Relaxed structures: F-43m NbFeSb(110) on I-42d CuGaS2(110)

3 cells of NbFeSb(110) on 2 of CuGaS2(110), with [1-1-2] along [1-10]; the film is strained by +3.7% and +2.2% in the plane and −2.2% along its normal. The learned potential PET-MAD placed the film on the substrate, for up to three pairs of terminations. DFT then relaxed up to 6 Å on each side of the interface, with the rest of the substrate held and the rest of the film rigid, and the same atoms of each slab alone.

The interface (24 Cu, 33 Fe, 24 Ga, 33 Nb, 48 S and 33 Sb atoms), relaxed in r2SCAN+rVV10:
195
Lattice="4.3727 6.0972 0 -8.5019 6.0972 0 0 0 57.6" pbc="T T F"
S -3.189 2.337 7.038
S -5.254 8.434 7.038
S -7.486 5.406 7.362
S -1.048 5.406 7.362
Cu -1.369 3.237 7.891
Ga -5.573 6.471 7.883
Ga 0.864 6.471 7.883
Cu -3.434 9.334 7.891
Cu -6.149 8.968 9.059
Cu 0.289 8.968 9.059
S -4.242 5.25 9.237
S 2.195 5.25 9.237
Ga -2.126 6.092 9.235
Ga 4.312 6.092 9.235
S 0.088 2.283 9.27
S -1.976 8.38 9.27
S -3.174 2.287 11.104
Ga -1.013 3.061 11.114
S -7.455 5.346 11.121
S -1.018 5.346 11.121
Cu -5.294 6.093 11.099
Cu 1.143 6.093 11.099
S -5.239 8.384 11.104
Ga -3.078 9.158 11.114
Cu 0 0 12.99
S 0.029 2.285 12.992
Ga -4.251 3.049 12.99
Ga 2.186 3.049 12.99
S -4.22 5.337 12.988
S 2.218 5.337 12.988
Cu -2.065 6.097 12.99
S -2.035 8.382 12.992
S -3.187 2.288 14.867
Cu -1.032 3.049 14.866
S -1.003 5.334 14.864
Ga -5.283 6.097 14.866
Ga 1.154 6.097 14.866
S -5.252 8.385 14.867
Cu -3.097 9.146 14.866
S -3.067 11.431 14.864
Ga 0 0 16.741
S 0.031 2.288 16.74
Cu -4.251 3.049 16.741
Cu 2.186 3.049 16.741
S -4.221 5.334 16.743
S 2.216 5.334 16.743
Ga -2.065 6.097 16.741
S -2.033 8.385 16.74
Ga -1.032 3.049 18.617
S -7.438 5.337 18.619
S -1.001 5.337 18.619
Cu -5.283 6.097 18.617
Cu 1.154 6.097 18.617
S -5.254 8.382 18.615
S 1.183 8.382 18.615
Ga -3.097 9.146 18.617
Cu 0 0 20.493
S 0.029 2.285 20.495
Ga -4.251 3.049 20.493
Ga 2.186 3.049 20.493
S -4.22 5.337 20.491
S 2.218 5.337 20.491
Cu -2.065 6.097 20.493
S -2.035 8.382 20.495
S -3.187 2.288 22.37
Cu -1.032 3.049 22.369
S -1.003 5.334 22.367
Ga -5.283 6.097 22.369
Ga 1.154 6.097 22.369
S -5.252 8.385 22.37
Cu -3.097 9.146 22.369
S -3.067 11.431 22.367
S 0.041 2.255 24.236
Cu -4.237 3.088 24.209
Cu 2.145 3.119 24.168
Ga -2.09 6.094 24.228
S -2.002 8.38 24.233
S -4.253 5.362 24.262
S 2.181 5.377 24.304
Ga -4.115 12.155 24.274
S -5.186 8.347 25.894
Ga -1.14 2.971 26.048
S -3.29 2.401 26.143
S -1.062 5.265 26.113
Cu 1.012 6.222 26.103
Ga -3.025 9.062 26.175
S -3.056 11.384 26.177
Cu -5.16 5.999 26.453
Ga -4.419 4.033 27.633
Cu -2.547 5.846 27.773
S -1.793 8.017 27.913
Ga -6.024 9.063 27.884
S 0.014 2.268 27.969
Cu 4.286 5.992 28.044
S 1.912 5.992 28.181
S -5.203 6.963 28.84
Sb -2.903 4.429 29.913
Fe -0.781 9.006 29.855
Sb -3.095 10.519 29.905
Nb -3.075 7.507 30.005
Nb 1.435 7.554 29.957
Fe -0.835 2.844 30.066
Nb -7.328 7.351 30.104
Fe -5.189 8.936 30.094
Sb 1.265 4.33 30.205
Nb -5.173 4.398 31.895
Sb -0.825 7.478 31.93
Fe -7.311 5.959 32.032
Fe -2.991 5.989 31.991
Fe 1.297 6.014 32.03
Sb -0.939 1.364 32.093
Nb -0.915 4.443 32.065
Sb -5.149 7.428 32.129
Nb -5.067 10.525 32.083
Fe -0.816 9.009 34.027
Fe -0.912 2.956 34.091
Sb -3.07 4.43 34.059
Sb 1.255 4.431 34.083
Nb -7.293 7.49 34.109
Nb -2.954 7.484 34.064
Nb 1.276 7.498 34.075
Fe -5.106 9.041 34.095
Sb -2.918 10.504 34.076
Sb -0.929 1.38 36.113
Nb -5.178 4.451 36.113
Nb -0.887 4.451 36.113
Fe -7.297 5.992 36.112
Fe -3.005 5.992 36.112
Fe 1.286 5.992 36.112
Sb -5.139 7.478 36.113
Sb -0.848 7.478 36.113
Nb -5.097 10.548 36.113
Fe -0.9 2.943 38.156
Sb -3.034 4.429 38.156
Sb 1.257 4.429 38.156
Nb -7.283 7.499 38.157
Nb -2.992 7.499 38.157
Nb 1.3 7.499 38.157
Fe -5.111 9.04 38.156
Fe -0.819 9.04 38.156
Sb -2.953 10.526 38.156
Sb -0.929 1.38 40.199
Nb -5.178 4.451 40.2
Nb -0.887 4.451 40.2
Fe -7.297 5.992 40.199
Fe -3.005 5.992 40.199
Fe 1.286 5.992 40.199
Sb -5.139 7.478 40.199
Sb -0.848 7.478 40.199
Nb -5.097 10.548 40.2
Fe -0.9 2.943 42.242
Sb -3.034 4.429 42.243
Sb 1.257 4.429 42.243
Nb -7.283 7.499 42.243
Nb -2.992 7.499 42.243
Nb 1.3 7.499 42.243
Fe -5.111 9.04 42.242
Fe -0.819 9.04 42.242
Sb -2.953 10.526 42.243
Sb -0.929 1.38 44.286
Nb -5.178 4.451 44.287
Nb -0.887 4.451 44.287
Fe -7.297 5.992 44.286
Fe -3.005 5.992 44.286
Fe 1.286 5.992 44.286
Sb -5.139 7.478 44.286
Sb -0.848 7.478 44.286
Nb -5.097 10.548 44.287
Fe -0.9 2.951 46.295
Nb -7.282 7.512 46.301
Nb -2.991 7.512 46.301
Nb 1.301 7.512 46.301
Fe -5.11 9.048 46.295
Fe -0.818 9.048 46.295
Sb -3.033 4.443 46.362
Sb 1.258 4.443 46.362
Sb -2.952 10.54 46.362
Sb -0.929 1.376 48.323
Sb -5.139 7.473 48.323
Sb -0.848 7.473 48.323
Fe -7.295 6.061 48.398
Fe -3.003 6.061 48.398
Fe 1.288 6.061 48.398
Nb -5.173 4.437 48.454
Nb -0.881 4.437 48.454
Nb -5.091 10.535 48.454
Fe -0.892 2.941 50.226
Fe -5.103 9.039 50.226
Fe -0.811 9.039 50.226
Nb -7.282 7.544 50.294
Nb -2.991 7.544 50.294
Nb 1.301 7.544 50.294
Sb -3.031 4.501 50.588
Sb 1.26 4.501 50.588
Sb -2.95 10.598 50.588

The strained slab of F-43m NbFeSb(110) alone (33 Fe, 33 Nb and 33 Sb atoms), relaxed in r2SCAN+rVV10:
99
Lattice="4.3727 6.0972 0 -8.5019 6.0972 0 0 0 34.56" pbc="T T F"
Sb -3.042 4.505 6.915
Sb 1.25 4.505 6.915
Sb -2.961 10.603 6.915
Nb -7.289 7.511 7.21
Nb -2.997 7.511 7.21
Nb 1.294 7.511 7.21
Fe -0.903 2.913 7.251
Fe -5.114 9.011 7.251
Fe -0.822 9.01 7.251
Nb -5.182 4.387 9.042
Nb -0.89 4.387 9.042
Nb -5.1 10.484 9.042
Fe -7.302 6.045 9.067
Fe -3.01 6.045 9.067
Fe 1.281 6.045 9.067
Sb -0.935 1.338 9.174
Sb -5.145 7.435 9.173
Sb -0.853 7.435 9.174
Sb -3.039 4.439 11.13
Sb 1.253 4.439 11.13
Sb -2.958 10.536 11.13
Fe -0.904 2.935 11.177
Nb -7.286 7.513 11.18
Nb -2.995 7.513 11.18
Nb 1.297 7.513 11.18
Fe -5.115 9.032 11.177
Fe -0.823 9.032 11.177
Sb -0.933 1.375 13.195
Nb -5.182 4.445 13.195
Nb -0.891 4.445 13.195
Fe -7.301 5.986 13.194
Fe -3.009 5.986 13.194
Fe 1.282 5.986 13.194
Sb -5.143 7.472 13.195
Sb -0.852 7.472 13.195
Nb -5.101 10.542 13.195
Fe -0.904 2.938 15.238
Sb -3.038 4.423 15.238
Sb 1.253 4.423 15.238
Nb -7.287 7.494 15.239
Nb -2.996 7.494 15.239
Nb 1.296 7.494 15.239
Fe -5.115 9.035 15.238
Fe -0.823 9.035 15.238
Sb -2.957 10.521 15.238
Sb -0.933 1.375 17.281
Nb -5.182 4.445 17.282
Nb -0.891 4.445 17.282
Fe -7.301 5.986 17.281
Fe -3.009 5.986 17.281
Fe 1.282 5.986 17.281
Sb -5.143 7.472 17.281
Sb -0.852 7.472 17.281
Nb -5.101 10.542 17.282
Fe -0.904 2.938 19.324
Sb -3.038 4.423 19.325
Sb 1.253 4.423 19.325
Nb -7.287 7.494 19.325
Nb -2.996 7.494 19.325
Nb 1.296 7.494 19.325
Fe -5.115 9.035 19.324
Fe -0.823 9.035 19.324
Sb -2.957 10.521 19.325
Sb -0.933 1.375 21.368
Nb -5.182 4.445 21.369
Nb -0.891 4.445 21.369
Fe -7.301 5.986 21.368
Fe -3.009 5.986 21.368
Fe 1.282 5.986 21.368
Sb -5.143 7.472 21.368
Sb -0.852 7.472 21.368
Nb -5.101 10.542 21.369
Fe -0.904 2.945 23.377
Sb -3.037 4.437 23.444
Sb 1.254 4.437 23.444
Nb -7.286 7.506 23.383
Nb -2.995 7.506 23.383
Nb 1.297 7.506 23.383
Fe -5.114 9.043 23.377
Fe -0.822 9.043 23.377
Sb -2.956 10.534 23.444
Sb -0.933 1.37 25.405
Sb -5.143 7.467 25.405
Sb -0.852 7.467 25.405
Nb -5.177 4.432 25.536
Nb -0.885 4.432 25.536
Fe -7.299 6.056 25.48
Fe -3.007 6.056 25.48
Fe 1.284 6.056 25.48
Nb -5.096 10.529 25.536
Fe -0.896 2.936 27.308
Fe -5.107 9.033 27.308
Fe -0.815 9.033 27.308
Nb -7.286 7.539 27.376
Nb -2.995 7.539 27.376
Nb 1.297 7.539 27.376
Sb -3.035 4.495 27.67
Sb 1.256 4.495 27.67
Sb -2.954 10.593 27.67
